Relaxed structures: F-43m BeTe(110) on F-43m BP(110)

2 cells of BeTe(110) on 3 of BP(110), with [001] along [1-1-2]; the film is strained by −1.8% and −1.8% in the plane and +1.1% along its normal. The learned potential PET-MAD placed the film on the substrate, for up to three pairs of terminations. DFT then relaxed up to 6 Å on each side of the interface, with the rest of the substrate held and the rest of the film rigid, and the same atoms of each slab alone.

The interface (42 B, 20 Be, 42 P and 20 Te atoms), relaxed in r2SCAN+rVV10:
124
Lattice="3.201 4.527 0 -6.4021 4.527 0 0 0 56" pbc="T T F"
P 0 1.087 7.485
P -3.201 5.614 7.485
P 0 5.614 7.485
B -1.599 2.029 7.956
B -4.801 6.556 7.956
B -1.599 6.556 7.956
B 0 0.004 9.204
P -4.801 3.427 9.226
P -1.6 3.427 9.226
P 1.601 3.427 9.226
B -3.201 4.531 9.204
B 0 4.531 9.204
P 0.001 1.128 10.824
B -1.599 2.262 10.837
P -3.2 5.655 10.824
P 0.001 5.655 10.824
B -4.801 6.789 10.837
B -1.6 6.789 10.837
B 0 0 12.43
P -4.802 3.395 12.43
P -1.601 3.395 12.43
P 1.601 3.395 12.43
B -3.201 4.527 12.43
B 0 4.527 12.43
P 0 1.132 14.031
B -1.6 2.264 14.031
B 1.6 2.263 14.031
P -3.201 5.659 14.031
P 0 5.659 14.031
B -1.601 6.79 14.031
B 0 0 15.631
P -4.802 3.395 15.631
P -1.601 3.395 15.631
P 1.601 3.395 15.631
B -3.201 4.527 15.631
B 0 4.527 15.631
P 0 1.132 17.232
B -1.6 2.264 17.232
B 1.6 2.263 17.232
P -3.201 5.659 17.232
P 0 5.659 17.232
B -1.601 6.79 17.232
B 0 0 18.832
P -4.802 3.395 18.832
P -1.601 3.395 18.832
P 1.601 3.395 18.832
B -3.201 4.527 18.832
B 0 4.527 18.832
P 0 1.132 20.433
B -1.6 2.264 20.433
B 1.6 2.263 20.433
P -3.201 5.659 20.433
P 0 5.659 20.433
B -1.601 6.79 20.433
B 0 0 22.033
P -4.802 3.395 22.033
P -1.601 3.395 22.033
P 1.601 3.395 22.033
B -3.201 4.527 22.033
B 0 4.527 22.033
P -0.005 1.127 23.644
B -1.597 2.269 23.644
P -3.199 5.657 23.63
P 0.001 5.666 23.632
B -4.804 6.784 23.63
B -1.602 6.792 23.627
P -4.796 3.401 25.221
P 1.586 3.382 25.23
B -3.197 4.535 25.234
B 0.014 4.53 25.224
P -1.589 3.403 25.256
B 3.185 4.513 25.253
B 1.562 2.248 26.814
P -3.219 5.683 26.821
P 0.038 5.674 26.822
B -1.581 6.766 26.796
P -0.012 1.099 26.881
B -1.592 2.301 26.896
P -4.701 3.431 28.318
B 0.011 4.504 28.37
B -3.232 8.861 28.423
P 1.592 3.244 28.508
P -1.634 3.545 28.485
B -3.258 4.685 28.475
Be -4.143 5.93 29.79
Te -0.575 6.289 30.08
Be -1.536 2.603 30.342
Te -0.098 0.724 30.466
Te -0.447 3.776 32.297
Be 2.05 3.878 32.251
Te -3.571 6.151 32.255
Be -1.248 6.022 32.423
Te -0.426 0.453 34.298
Te -3.592 2.748 34.284
Be -1.19 2.719 34.332
Be -4.42 5.025 34.255
Te -0.409 3.858 36.299
Be 2.003 3.874 36.3
Te -3.61 6.122 36.299
Be -1.198 6.138 36.3
Te -0.409 0.463 38.317
Te -3.61 2.727 38.317
Be -1.198 2.742 38.317
Be -4.399 5.006 38.317
Te -0.409 3.858 40.334
Be 2.003 3.874 40.335
Te -3.61 6.122 40.334
Be -1.198 6.138 40.335
Te -0.409 0.463 42.352
Te -3.61 2.727 42.352
Be -1.198 2.742 42.352
Be -4.399 5.006 42.352
Be 1.993 3.865 44.337
Be -1.208 6.128 44.337
Te -0.419 3.849 44.371
Te -3.62 6.112 44.371
Te -0.414 0.462 46.343
Te -3.615 2.726 46.343
Be -1.195 2.755 46.443
Be -4.396 5.018 46.443
Be 1.757 3.531 47.9
Be -1.444 5.794 47.9
Te -0.487 3.752 48.56
Te -3.688 6.016 48.56

The strained slab of F-43m BeTe(110) alone (20 Be and 20 Te atoms), relaxed in r2SCAN+rVV10:
40
Lattice="3.201 4.527 0 -6.4021 4.527 0 0 0 32" pbc="T T F"
Te -0.481 0.361 6.765
Te -3.681 2.625 6.765
Be -1.437 2.404 7.427
Be -4.638 4.667 7.427
Be 2.013 3.889 8.883
Be -1.188 6.153 8.883
Te -0.406 3.861 8.982
Te -3.609 6.124 8.982
Te -0.412 0.458 10.953
Te -3.611 2.722 10.954
Be -1.199 2.74 10.988
Be -4.401 5.003 10.988
Te -0.403 3.863 12.974
Be 2.01 3.878 12.975
Te -3.604 6.126 12.974
Be -1.191 6.142 12.975
Te -0.403 0.468 14.992
Te -3.604 2.731 14.992
Be -1.191 2.747 14.992
Be -4.392 5.01 14.992
Te -0.403 3.863 17.009
Be 2.01 3.878 17.01
Te -3.604 6.126 17.009
Be -1.191 6.142 17.01
Te -0.403 0.468 19.026
Te -3.604 2.731 19.026
Be -1.191 2.747 19.027
Be -4.392 5.01 19.027
Te -0.412 3.853 21.046
Be 2 3.869 21.012
Te -3.613 6.117 21.046
Be -1.201 6.133 21.012
Te -0.408 0.467 23.018
Te -3.609 2.73 23.018
Be -1.188 2.759 23.117
Be -4.389 5.023 23.117
Be 1.763 3.535 24.575
Be -1.438 5.798 24.575
Te -0.481 3.757 25.235
Te -3.682 6.02 25.235
